Relaxed surfaces of ScZr7N8 (C2/m)

Miller indices refer to the conventional cell with roughly a = 11.2 Å, b = 6.5 Å, c = 5.6 Å, beta = 109.5°. A slab's termination, or an adsorbate's site, needn't be the most stable one. Unless it was free, the lattice is the bulk crystal's, which may come from another functional.

A (20-1) slab (24 N, 3 Sc and 21 Zr atoms), relaxed in r2SCAN+rVV10 with the first 16 atoms held:
48
Lattice="6.4566 0 0 -3.2283 6.4571 0 0 0 26.4426" pbc="T T F"
Zr 3.228 0.017 12.066
N 1.625 1.628 12.076
N 4.832 1.628 12.076
Zr 0 3.228 12.076
Sc 3.228 3.228 12.076
N -1.625 4.828 12.077
N 1.625 4.828 12.077
Zr 3.228 6.439 12.087
N 3.228 3.23 14.342
N 0 0.001 14.361
Zr 1.619 1.614 14.359
Zr 4.837 1.614 14.359
N 0 3.226 14.357
Zr -1.614 4.842 14.359
Zr 1.614 4.842 14.359
N 0 6.454 14.377
N 1.619 1.623 7.488
N 4.837 1.623 7.488
N -1.617 4.842 7.482
N 1.617 4.842 7.482
Zr 3.228 0.007 7.625
Zr 0 3.213 7.624
Zr 3.228 3.255 7.62
Sc 3.228 6.454 7.588
N 3.228 0.01 9.764
Zr 1.604 1.608 9.824
Zr 4.853 1.608 9.824
N 0 3.233 9.761
N 3.228 3.225 9.776
Zr -1.618 4.853 9.823
Zr 1.618 4.853 9.823
N 3.228 6.455 9.753
Zr 0 0.001 16.615
Zr 0 3.238 16.616
Zr 3.228 3.218 16.625
Sc 0 6.455 16.609
N 1.633 1.593 16.653
N 4.824 1.593 16.653
N -1.596 4.863 16.653
N 1.596 4.863 16.653
Zr 1.615 1.62 18.799
Zr 4.842 1.62 18.799
Zr -1.616 4.835 18.799
Zr 1.616 4.835 18.799
N 3.228 0 18.922
N 0 3.232 18.981
N 3.228 3.223 18.992
N 3.228 6.454 18.979

A (51-3) slab (56 N, 7 Sc and 49 Zr atoms), relaxed in r2SCAN+rVV10 with the first 42 atoms held:
112
Lattice="7.2192 0 0 2.8883 16.5245 0 0 0 26.1721" pbc="T T F"
N 2.184 6.241 11.092
N 7.219 14.505 11.094
Zr 7.204 6.933 11.279
Zr 5.052 15.204 11.293
N 5.046 7.616 11.486
N 2.886 15.898 11.474
Zr 5.054 0.063 11.69
Zr 2.888 8.325 11.69
N 2.89 0.753 11.907
N 7.949 9.034 11.895
Zr 0.725 1.446 12.088
Zr 5.792 9.718 12.102
N 5.777 2.146 12.287
N 3.593 10.41 12.289
Zr 3.61 2.838 12.488
Sc 8.664 11.1 12.488
N 1.443 3.531 12.689
N 6.515 11.791 12.687
Zr 6.496 4.23 12.889
Zr 4.316 12.483 12.875
N 4.33 4.923 13.07
N 9.378 13.167 13.082
Zr 2.166 5.613 13.286
Zr 7.22 13.875 13.286
N 7.222 6.303 13.503
N 5.062 14.584 13.491
Zr 5.056 6.996 13.684
Zr 2.905 15.268 13.697
N 2.89 7.696 13.883
N 7.925 15.96 13.885
Sc 2.888 0.126 14.084
Zr 7.942 8.388 14.084
N 0.74 0.817 14.283
N 5.775 9.081 14.285
Zr 5.76 1.509 14.471
Zr 3.608 9.78 14.484
N 3.602 2.192 14.678
N 8.662 10.474 14.665
Zr 1.445 2.901 14.882
Zr 6.498 11.163 14.882
N 6.506 3.61 15.086
N 4.335 11.853 15.098
N 2.697 2.293 7.616
Zr 0.737 2.964 7.822
Sc 5.683 11.205 7.784
N 5.811 3.581 7.942
N 3.645 11.832 7.985
Zr 3.714 4.047 8.165
Zr 8.768 12.406 8.199
N 1.423 4.845 8.271
N 6.488 13.07 8.267
Zr 4.343 13.782 8.649
Zr 6.476 5.548 8.661
N 4.326 6.175 8.719
N 9.373 14.432 8.675
Zr 2.168 6.838 9.01
N 7.24 7.576 9.031
Zr 7.228 15.071 9.004
N 5.058 15.823 9.08
Zr 5.064 8.193 9.385
Sc 10.078 16.44 9.381
N 5.047 0.635 9.514
Zr 2.882 1.316 9.463
N 2.878 8.905 9.483
Zr 7.93 9.556 9.659
N 0.716 2.039 9.8
N 5.757 10.351 9.817
Zr 5.752 2.693 10.042
Zr 3.596 10.938 10.039
N 3.612 3.455 10.248
N 8.681 11.715 10.263
Zr 1.455 4.158 10.51
Zr 6.508 12.384 10.49
N 6.469 4.835 10.698
N 4.331 13.101 10.691
Sc 4.339 5.541 10.923
Zr 9.389 13.801 10.916
Zr 4.336 4.311 15.284
Zr 9.381 12.546 15.262
N 2.144 5.004 15.463
N 7.216 13.267 15.477
Zr 5.042 13.941 15.649
Sc 7.215 5.72 15.66
N 5.064 6.397 15.897
N 2.885 14.656 15.937
Zr 2.891 7.147 16.137
Zr 7.966 15.409 16.127
N 7.932 7.742 16.31
N 5.777 16.029 16.349
Zr 5.777 8.56 16.525
Zr 0.718 0.256 16.683
N 5.793 0.945 16.665
N 3.632 9.215 16.667
Zr 3.642 1.674 16.792
Zr 8.686 9.898 16.825
N 1.428 2.275 17.117
N 6.471 10.551 17.088
Zr 6.498 3.032 17.167
Sc 4.311 11.262 17.207
Zr 2.186 4.319 17.51
N 2.175 11.91 17.504
Zr 7.237 12.552 17.519
N 4.357 3.649 17.553
N 7.24 5.059 17.849
N 5.088 13.281 17.868
Zr 4.924 5.702 17.954
Zr 2.792 14.049 18.008
N 2.844 6.297 18.24
N 7.901 14.525 18.21
Zr 8.037 6.911 18.334
Zr 5.76 15.163 18.371
N 3.811 15.808 18.553

A (51-3) slab (56 N, 7 Sc and 49 Zr atoms), relaxed in r2SCAN+rVV10 with the first 44 atoms held:
112
Lattice="7.2192 0 0 2.8883 16.5245 0 0 0 25.971" pbc="T T F"
N 1.443 3.531 10.893
N 6.515 11.791 10.891
Zr 6.496 4.23 11.092
Zr 4.316 12.483 11.078
N 4.33 4.923 11.273
N 9.378 13.167 11.285
Zr 2.166 5.613 11.489
Zr 7.22 13.875 11.489
N 7.222 6.303 11.706
N 5.062 14.584 11.694
Zr 5.056 6.996 11.887
Zr 2.905 15.268 11.9
N 2.89 7.696 12.086
N 7.925 15.96 12.088
Sc 2.888 0.126 12.287
Zr 7.942 8.388 12.287
N 0.74 0.817 12.486
N 5.775 9.081 12.488
Zr 5.76 1.509 12.674
Zr 3.608 9.78 12.687
N 3.602 2.192 12.881
N 8.662 10.474 12.868
Zr 1.445 2.901 13.085
Zr 6.498 11.163 13.085
N 6.506 3.61 13.289
N 4.335 11.853 13.302
Zr 4.348 4.294 13.496
Zr 9.388 12.547 13.483
N 2.149 4.986 13.684
N 7.222 13.246 13.682
Sc 7.22 5.676 13.883
Zr 5.055 13.939 13.883
N 5.072 6.367 14.082
N 2.888 14.631 14.084
Zr 2.873 7.059 14.27
Zr 7.94 15.33 14.283
N 7.934 7.742 14.476
N 5.775 16.024 14.464
Zr 0.723 0.189 14.681
Zr 5.776 8.451 14.681
N 5.778 0.879 14.897
N 3.619 9.16 14.885
Zr 3.613 1.572 15.078
Zr 8.68 9.844 15.092
Sc 7.128 0.236 7.579
Zr 4.962 8.526 7.631
N 2.911 9.106 7.73
N 5.091 0.86 7.785
Zr 3 1.433 7.992
Zr 8.064 9.695 8.014
N 5.787 10.385 8.011
N 0.716 2.099 8.072
Zr 5.794 2.82 8.45
N 3.601 3.454 8.48
Zr 3.627 11.075 8.466
N 8.652 11.71 8.534
Zr 1.45 4.106 8.799
Zr 6.474 12.366 8.799
N 4.346 13.136 8.829
N 6.511 4.856 8.867
Sc 4.318 5.476 9.158
Zr 9.392 13.73 9.184
N 2.155 6.191 9.307
N 7.213 14.448 9.294
Zr 7.212 6.835 9.431
Zr 5.047 15.113 9.455
N 5.036 7.569 9.62
N 2.869 15.889 9.599
Zr 2.876 8.244 9.836
Zr 7.932 16.499 9.835
N 2.905 0.737 10.063
N 7.962 9.03 10.073
Zr 0.732 1.408 10.292
Zr 5.778 9.681 10.274
N 5.774 2.119 10.496
N 3.578 10.393 10.52
Zr 3.612 2.823 10.71
Sc 8.668 11.082 10.733
N 1.444 2.288 15.28
N 6.479 10.557 15.277
Sc 4.325 11.247 15.442
Zr 6.492 2.965 15.452
N 4.336 3.683 15.736
N 2.175 11.948 15.726
Zr 2.197 4.444 15.926
Zr 7.229 12.696 15.928
N 7.219 5.046 16.134
N 5.034 13.286 16.135
Zr 5.055 5.808 16.483
N 2.914 6.49 16.473
Zr 2.878 14.074 16.49
N 7.962 14.771 16.458
Zr 7.971 7.209 16.585
Zr 5.817 15.469 16.591
N 5.756 7.832 16.913
N 3.59 16.098 16.895
Sc 5.76 0.295 17.004
Zr 3.588 8.561 16.961
N 3.631 0.934 17.317
Zr 1.471 1.585 17.32
Zr 6.544 9.859 17.314
N 8.685 9.202 17.357
N 4.382 10.582 17.621
N 6.54 2.308 17.67
Zr 4.245 3.075 17.807
Zr 2.062 11.352 17.801
N 2.131 3.551 18.016
N 7.184 11.824 18.021
Zr 5.039 12.462 18.135
Zr 7.211 4.192 18.167
N 5.262 4.837 18.355
N 3.087 13.101 18.358

A (111) slab (24 N, 3 Sc and 21 Zr atoms), relaxed in r2SCAN+rVV10 with the first 20 atoms held:
48
Lattice="6.4568 0 0 -1.6137 8.388 0 0 0 25.1107" pbc="T T F"
N 0.011 2.498 10.581
N 3.217 2.497 10.581
Sc 1.614 4.039 11.015
Zr 4.843 4.039 11.015
N 0.012 5.581 11.448
N 3.217 5.58 11.449
Zr 1.617 7.142 11.896
Zr 4.841 7.158 11.91
N 1.616 0.312 12.332
N 4.841 0.308 12.35
Zr 0 1.865 12.772
Zr 3.229 1.865 12.772
N 1.616 3.421 13.194
N 4.841 3.417 13.212
Zr 0.002 4.959 13.634
Zr 3.226 4.975 13.648
N 1.626 6.537 14.095
N 4.831 6.537 14.096
Zr 0.001 8.078 14.53
Sc 3.229 8.078 14.53
Sc 0 0.124 7.613
Zr 3.235 0.16 7.666
N 1.599 1.566 7.903
N 4.864 1.569 7.891
Zr -0.001 3.069 8.498
Zr 3.234 3.088 8.506
N 1.614 4.623 8.833
N 4.845 4.65 8.769
Zr 0.008 6.126 9.224
Zr 3.226 6.124 9.22
N 1.609 7.721 9.701
N 4.85 7.742 9.686
Zr 1.62 0.912 10.138
Zr 4.837 0.889 10.126
N -0.004 1.258 15.009
N 3.235 1.255 15.012
Zr 1.615 2.868 15.593
Zr 4.844 2.852 15.588
N 0.003 4.397 15.843
N 3.228 4.395 15.847
Zr 1.607 5.946 16.176
Zr 4.851 5.948 16.17
N 3.227 7.39 16.701
N 0.001 7.381 16.787
Zr 0.005 0.632 17.101
Zr 3.226 0.629 17.097
N 1.613 1.89 17.402
N 4.843 1.878 17.413
